Relaxed structures: MgS/Hg0.625Mg0.375S on ZnSe(001)

Each layer is strained to the substrate's lattice, and an alloy is one quasirandom cell.

A superlattice of the two layers (Hg17Mg31S48), relaxed in r2SCAN:
96
Lattice="7.9861 0 0 0 7.9861 0 0 0 35.0602" pbc="T T T"
Mg 0.001 0 0.726
Mg 3.987 0 0.74
Mg 0.002 3.993 0.74
Mg 3.988 3.993 0.749
S 1.989 0 2.14
S 5.991 0 2.134
S 1.991 3.993 2.15
S 5.991 3.993 2.143
Mg 1.993 1.995 3.544
Mg 5.989 1.995 3.54
Mg 1.993 5.992 3.544
Mg 5.989 5.991 3.54
S 3.992 1.996 4.943
S 7.983 1.996 4.945
S 3.992 5.99 4.943
S 7.983 5.99 4.945
Mg 3.992 0 6.344
Mg 7.984 0 6.344
Mg 3.992 3.993 6.344
Mg 7.984 3.993 6.344
S 1.994 0 7.745
S 5.989 0 7.745
S 1.994 3.993 7.748
S 5.989 3.993 7.748
Mg 1.992 1.995 9.147
Mg 5.991 1.995 9.146
Mg 1.992 5.991 9.147
Mg 5.991 5.991 9.146
S 3.992 1.994 10.542
S 3.992 5.992 10.542
S 7.984 1.99 10.555
S 7.984 5.996 10.555
Mg 3.993 0 11.943
Mg 3.994 3.993 11.935
Mg 7.984 3.993 11.947
Mg 7.983 0 11.97
S 2.001 3.993 13.336
S 5.983 3.993 13.342
S 2.009 0 13.359
S 5.974 0 13.365
Mg 2.017 2.005 14.746
Mg 2.017 5.981 14.746
Mg 5.967 2.005 14.754
Mg 5.967 5.981 14.754
S 0.003 1.999 16.095
S 0.003 5.987 16.095
S 3.988 2.09 16.17
S 3.988 5.896 16.17
Hg 3.986 0 17.628
Hg 0.021 0 17.669
Hg 0.006 3.993 17.693
Mg 3.979 3.993 17.692
S 5.987 0 19.217
S 2.065 3.993 19.185
S 5.913 3.993 19.151
S 2.01 0 19.256
Hg 2.011 2.016 20.805
Hg 5.962 2.013 20.754
Hg 2.011 5.97 20.805
Hg 5.962 5.973 20.754
S 7.96 2.07 22.326
S 7.96 5.917 22.326
S 4.011 2.002 22.397
S 4.011 5.984 22.397
Mg 4.035 0 23.76
Hg 7.931 0 23.818
Mg 4.041 3.993 23.781
Mg 7.942 3.993 23.804
S 2.005 3.993 25.094
S 2.082 0 25.196
S 5.986 3.993 25.262
S 5.881 0 25.352
Hg 2.044 2.032 26.725
Mg 5.971 2.021 26.708
Hg 2.044 5.954 26.725
Mg 5.971 5.965 26.708
S 7.928 2.006 28.147
S 7.928 5.98 28.147
S 4.084 2.097 28.249
S 4.084 5.889 28.249
Hg 0.003 0 29.708
Hg 4.015 0 29.682
Mg 3.988 3.993 29.768
Hg 7.957 3.993 29.753
S 2.043 3.993 31.22
S 2.01 0 31.261
S 6 0 31.301
S 5.908 3.993 31.257
Hg 1.994 2.007 32.828
Hg 5.977 2.006 32.846
Hg 1.994 5.979 32.828
Hg 5.977 5.98 32.846
S 0.002 2.003 34.412
S 3.98 2.001 34.431
S 0.002 5.983 34.412
S 3.98 5.985 34.431
